Relaxed structures: I4mm Pb2ZrTiO6(100) [perovskite (110)] on Pnma Na2S5(110)

2 cells of Pb2ZrTiO6(100) on 1 of Na2S5(110), with [010] along [001]; the film is strained by +1.0% and −1.9% in the plane and +0.5% along its normal. The learned potential PET-MAD placed the film on the substrate, for up to three pairs of terminations. DFT then relaxed up to 6 Å on each side of the interface, with the rest of the substrate held and the rest of the film rigid, and the same atoms of each slab alone.

The strained slab of I4mm Pb2ZrTiO6(100) [perovskite (110)] alone (84 O, 28 Pb, 14 Ti and 14 Zr atoms), relaxed in r2SCAN+rVV10:
140
Lattice="5.7396 0 0 0 16.257 0 0 0 33.6" pbc="T T F"
O 0.001 0.58 7.036
O 5.126 12.983 7.176
O 4.818 4.718 7.389
O 2.576 8.908 7.405
Pb 4.364 15.125 7.596
O 0.772 6.933 8.22
Pb 3.853 6.968 8.222
Pb 4.02 10.904 8.278
O 1.194 2.796 8.374
Zr 0.686 4.871 8.428
O 0.714 10.744 8.37
Ti 0.861 0.894 8.543
Pb 3.658 2.938 8.467
Ti 1.165 8.859 8.452
Zr 0.826 12.929 8.514
O 0.709 14.95 8.687
O 4.898 8.763 9.441
O 2.541 0.596 9.471
O 2.676 4.849 9.573
O 2.666 12.797 9.605
O 5.409 0.844 9.93
O 2.031 8.726 10.046
O 5.425 4.755 10.113
O 5.43 12.779 10.109
Zr 3.647 0.731 11.144
O 3.811 2.781 11.101
O 3.867 10.892 11.143
Ti 3.709 12.963 11.132
Ti 3.692 4.885 11.173
Zr 3.785 8.912 11.166
O 3.945 14.829 11.213
Pb 0.655 15.102 11.216
O 3.788 6.725 11.255
Pb 0.607 2.911 11.359
Pb 0.929 7.023 11.407
Pb 0.767 11.074 11.377
O 2.307 4.702 12.514
O 2.329 12.765 12.498
O 2.295 0.569 12.685
O 5.248 0.572 12.685
O 5.08 4.601 12.713
O 2.295 8.698 12.685
O 5.248 8.701 12.685
O 5.113 12.704 12.704
Ti 0.901 0.834 14.072
O 0.905 2.637 14.077
Pb 3.768 3.108 14.072
Zr 0.9 4.902 14.072
O 0.901 6.84 14.074
Pb 3.768 7.17 14.072
Ti 0.901 8.962 14.072
O 0.905 10.765 14.077
Pb 3.768 11.237 14.072
Zr 0.9 13.03 14.072
O 0.901 14.968 14.074
Pb 3.768 15.299 14.072
O 2.296 0.569 15.461
O 5.248 0.57 15.463
O 2.378 4.637 15.541
O 5.165 4.634 15.542
O 2.296 8.697 15.461
O 5.248 8.698 15.463
O 2.378 12.765 15.541
O 5.165 12.762 15.542
Zr 3.77 0.838 16.929
O 3.771 2.776 16.931
Pb 0.898 3.106 16.928
Ti 3.771 4.898 16.929
O 3.774 6.701 16.933
Pb 0.898 7.173 16.929
Zr 3.77 8.966 16.929
O 3.771 10.904 16.931
Pb 0.898 11.234 16.928
Ti 3.771 13.026 16.929
O 3.774 14.829 16.933
Pb 0.898 15.301 16.929
O 2.379 4.634 18.32
O 5.166 4.633 18.318
O 2.379 12.762 18.32
O 5.166 12.762 18.318
O 2.295 0.569 18.399
O 5.248 0.572 18.398
O 2.295 8.698 18.399
O 5.248 8.701 18.398
Ti 0.901 0.834 19.786
O 0.905 2.637 19.79
Pb 3.768 3.108 19.785
Zr 0.9 4.902 19.785
O 0.901 6.84 19.787
Pb 3.768 7.17 19.785
Ti 0.901 8.962 19.786
O 0.905 10.765 19.79
Pb 3.768 11.237 19.785
Zr 0.9 13.03 19.785
O 0.901 14.968 19.787
Pb 3.768 15.299 19.785
O 2.296 0.569 21.174
O 5.248 0.57 21.176
O 2.296 8.697 21.174
O 5.248 8.698 21.176
O 2.378 4.637 21.255
O 5.165 4.634 21.255
O 2.378 12.765 21.255
O 5.165 12.762 21.255
Pb 0.817 7.061 22.49
Pb 0.817 15.189 22.49
Pb 1.077 3.057 22.586
O 3.937 6.717 22.647
Pb 1.077 11.185 22.586
O 3.937 14.846 22.647
Zr 3.74 0.792 22.702
O 3.619 2.774 22.735
Ti 3.874 4.874 22.731
Zr 3.74 8.92 22.702
O 3.619 10.903 22.735
Ti 3.874 13.003 22.731
O 5.508 0.717 23.827
O 2.223 4.849 23.815
O 5.508 8.845 23.827
O 2.223 12.978 23.815
O 5.034 4.661 24.198
O 5.034 12.79 24.198
O 2.609 0.535 24.408
O 2.609 8.663 24.408
Ti 0.722 0.801 25.366
Ti 0.722 8.929 25.366
O 1.167 2.68 25.459
Zr 1.177 4.891 25.459
O 1.167 10.809 25.459
Zr 1.177 13.019 25.459
Pb 3.685 2.874 25.588
O 0.807 6.886 25.558
Pb 3.685 11.003 25.588
O 0.807 15.014 25.558
Pb 3.944 7.031 25.681
Pb 3.944 15.16 25.681
O 5.108 0.805 26.512
O 5.108 8.934 26.512
O 2.754 4.785 26.577
O 2.754 12.914 26.577
